Relaxed structures from a DFT study of these cases:
- an O vacancy near the interface of amorphous Al2O3 on amorphous InGaZn4O7
- an O vacancy with added 2 H near the interface of amorphous Al2O3 on amorphous InGaZn4O7

They can include metastable forms and reference structures, such as a clean host or a free molecule. Learned potentials proposed many of the starting structures, and made any amorphous part.

A periodic cell (Al52Ga11H2In11O154Zn44), relaxed in HSE06:
274
Lattice="11 0 0 0 11 0 0 0 25.5228" pbc="T T T"
Al 10.745 4.554 0.298
O 8.653 7.663 0.26
Zn 0.889 1.415 0.394
Zn 5.09 8.627 0.417
Ga 6.68 0.42 0.467
Zn 10.669 7.792 0.5
In 7.67 5.761 0.641
O 7.051 9.64 0.566
O 3.248 9.051 0.746
O 2.907 1.617 1.185
Zn 3.624 3.586 1.163
Zn 8.65 2.229 1.343
O 5.979 7.142 1.391
O 3.035 5.463 1.484
O 10.493 1.535 1.822
O 7.787 3.957 1.841
O 6.931 1.286 2.044
O 10.92 4.495 2.044
O 0.776 7.622 2.185
In 7.723 8.361 2.169
In 5.805 3.241 2.459
Zn 1.334 5.769 2.499
Zn 4.484 6.479 2.461
Zn 2.339 8.87 2.469
O 8.444 6.442 2.697
Zn 10.665 10.877 2.795
Ga 2.89 1.106 2.957
O 9.501 9.313 3.019
O 1.688 10.672 3.089
Zn 0.21 2.906 3.158
O 3.788 8.002 3.592
O 6.929 9.594 3.642
O 2.093 2.627 3.729
O 4.774 5.022 3.685
Zn 10.476 7.669 3.651
O 4.507 0.953 3.79
In 8.478 4.623 3.797
Zn 6.534 0.774 3.869
O 6.875 2.922 4.258
O 1.8 5.62 4.471
Zn 5.356 8.843 4.495
Ga 8.64 9.995 4.635
O 10.076 3.489 4.695
O 10.248 0.199 4.768
In 3.183 4.058 4.787
O 0.889 8.457 4.947
O 9.875 6.466 5.148
Zn 2.579 7.442 5.059
Zn 1.026 10.39 5.094
Zn 5.642 5.792 5.192
O 7.678 0.385 5.431
Zn 4.202 0.575 5.641
O 7.535 5.196 5.603
In 0.218 4.942 5.734
O 6.31 7.49 5.705
Zn 9.381 1.527 5.977
Ga 8.117 6.977 6.03
O 8.88 8.754 5.959
O 4.96 9.84 6.103
O 2.372 0.269 6.167
O 4.591 4.429 6.242
In 6.536 3.272 6.294
O 1.706 3.654 6.617
In 10.733 8.012 6.677
O 3.264 7.756 6.849
O 5.367 1.514 6.945
Zn 6.542 10.818 6.901
Zn 1.495 1.701 7.015
O 8.229 2.439 7.257
Zn 5.284 8.25 7.331
Zn 2.769 9.644 7.405
O 0.542 6.191 7.465
O 10.706 1.472 7.607
O 0.798 9.427 7.656
O 8.732 6.984 7.848
Zn 4.686 5.073 8.097
Zn 2.314 6.849 8.242
O 6.278 4.051 8.31
O 6.638 9.619 8.421
Zn 4.252 1.24 8.525
Ga 1.93 3.884 8.483
Zn 9.743 2.882 8.597
O 5.572 6.761 8.565
Zn 0.039 10.855 8.665
O 2.562 2.172 8.838
Zn 7.049 2.382 8.882
Zn 7.313 5.676 8.89
O 3.827 10.357 8.9
Zn 10.23 5.771 8.983
O 3.063 5.146 9.133
In 8.256 8.589 9.182
O 0.38 3.999 9.424
O 8.792 4.503 9.388
O 9.486 10.164 9.706
O 5.683 1.416 9.923
O 2.423 7.727 9.906
O 8.601 2.067 10.141
Zn 5.66 10.29 10.113
O 1.166 0.005 10.277
O 10.493 7.125 10.327
Zn 5.501 7.301 10.413
O 7.519 7.141 10.463
In 2.836 9.644 10.665
Ga 8.578 0.393 10.865
In 2.159 1.728 10.939
Ga 8.435 3.71 11.14
Ga 1.131 7.275 11.096
Zn 3.463 5.12 11.226
O 4.75 8.878 11.249
O 7.189 10.368 11.34
Ga 5.405 2.483 11.389
O 6.613 3.894 11.386
Zn 0.406 4.416 11.387
Zn 10.788 9.981 11.409
O 3.708 3.196 11.479
Zn 9.003 6.966 11.729
O 3.501 0.348 11.784
O 9.612 4.953 11.873
O 4.936 6.149 11.952
O 0.741 2.664 12.142
O 1.717 5.768 12.077
O 1.213 8.84 12.05
O 9.792 0.418 12.219
O 9.409 8.658 12.66
Zn 6.467 5.319 12.784
O 8.481 2.651 12.912
Zn 4.717 7.862 12.971
Zn 7.735 9.562 13.012
O 5.644 1.626 13.116
Ga 10.209 1.989 13.125
Al 4.124 0.539 13.391
O 7.999 6.237 13.625
Zn 0.025 8.587 13.694
Zn 9.678 5.309 13.817
O 3.006 7.542 13.881
Al 2.02 6.072 14.022
Ga 7.121 2.417 14.107
Zn 1.589 2.704 14.121
Zn 4.326 3.249 14.07
O 6.326 8.307 14.1
O 2.752 4.434 14.226
O 0.241 6.685 14.248
O 3.203 1.664 14.272
O 6.188 4.058 14.332
O 4.225 9.993 14.31
O 0.21 1.281 14.437
O 10.585 3.762 14.372
O 7.208 10.603 14.601
O 1.241 9.647 14.824
Al 2.853 8.94 14.926
Al 7.56 7.316 14.973
Al 5.774 9.746 15.242
Al 0.375 0.014 15.547
O 7.781 1.854 15.759
O 9.008 7.851 15.852
O 9.727 10.43 15.946
Al 8.124 0.151 15.964
Al 5.903 4.75 16.046
O 4.379 5.693 15.986
O 1.858 6.007 15.983
Al 10.787 3.771 16.087
Al 2.988 4.429 16.123
Al 0.228 6.699 16.065
O 4.602 3.228 16.164
O 6.879 6.331 16.248
O 1.519 3.249 16.254
O 5.336 0.139 16.543
O 10.108 5.419 16.561
O 3.187 8.45 16.572
O 6.295 8.85 16.683
Al 9.745 8.969 16.947
O 7.383 4.114 16.955
O 0.343 8.194 17.049
O 0.932 0.511 17.056
Al 4.847 1.753 17.104
O 9.861 2.844 17.185
Al 3.515 6.5 17.365
Al 1.643 1.975 17.511
Al 7.961 2.513 17.498
Al 8.512 5.366 17.473
O 7.737 10.929 17.699
Al 6.44 7.435 17.79
Al 1.932 8.687 17.813
O 3.298 1.486 17.936
O 3.095 4.736 17.889
Al 6.076 10.199 17.956
O 6.177 2.28 18.214
O 5.027 6.561 18.421
O 7.767 6.547 18.578
O 2.409 7.201 18.568
O 9.504 9.394 18.654
O 1.103 2.924 18.899
O 2.214 10.041 18.876
O 8.805 1.838 19.02
Al 10.191 3.034 19.016
O 9.163 4.526 19.011
O 6.081 8.784 19.08
Al 8.936 0.083 19.2
O 5.086 0.053 19.315
Al 3.335 0.329 19.29
Al 2.545 4.18 19.422
Al 5.718 3.018 19.731
O 3.913 3.04 20.009
O 6.461 4.601 20.049
O 1.171 5.276 20.012
Al 5.244 5.881 20.034
Al 10.033 8.453 20.033
Al 8.228 5.562 20.107
O 10.694 0.207 20.244
O 0.759 8.403 20.158
Al 2.048 6.962 20.269
O 9.403 6.918 20.412
Al 5.127 8.558 20.544
Al 1.206 10.136 20.461
O 7.769 10.793 20.535
O 3.612 5.523 20.553
Al 6.107 0.271 20.839
O 10.469 3.002 20.849
O 2.512 0.39 20.887
O 3.404 8.249 20.896
O 5.756 1.957 21.161
O 5.939 7.069 21.183
Al 0.607 4.253 21.281
Al 10.703 1.414 21.597
O 9.458 9.084 21.6
O 5.363 9.896 21.648
Al 4.049 2.553 21.759
O 2.26 3.684 21.918
O 8.461 5.466 21.967
O 1.883 6.644 22.048
Al 9.064 7.228 22.138
Al 8.424 10.411 22.199
Al 3.315 5.294 22.379
O 0.922 10.038 22.387
O 9.258 1.009 22.491
Al 2.217 0.312 22.748
O 4.683 3.994 22.693
Al 3.075 7.99 22.669
O 0.988 1.731 22.806
O 10.919 4.641 22.892
O 6.865 0.217 22.987
O 3.8 1.24 22.991
O 4.269 6.71 23.098
Al 6.034 7.046 23.115
O 7.711 7.685 23.131
O 7.74 3.264 23.163
Al 9.085 4.472 23.241
O 10.493 7.422 23.187
Al 10.63 9.231 23.404
O 3.39 9.674 23.379
Al 5.183 10.298 23.402
Al 7.943 1.557 23.517
Al 0.862 6.338 23.557
Al 1.515 3.365 23.652
Al 6.171 3.998 23.687
O 2.255 5.076 23.896
O 8.975 9.824 23.87
H 3.842 3.386 24.103
O 5.83 8.697 24.104
O 2.094 7.723 24.203
O 6.476 5.623 24.254
Al 7.774 8.747 24.603
O 2.073 0.279 24.716
O 3.184 2.975 24.698
H 5.784 2.982 24.873
Al 2.175 9.419 24.888
Al 3.577 1.219 24.985
O 9.168 4.687 25.004
O 5.063 0.254 25.057
O 0.547 3.153 25.129
O 0.368 9.356 25.066
O 8.063 1.376 25.221
O 0.446 6.086 25.344
Zn 2.619 6.302 25.403
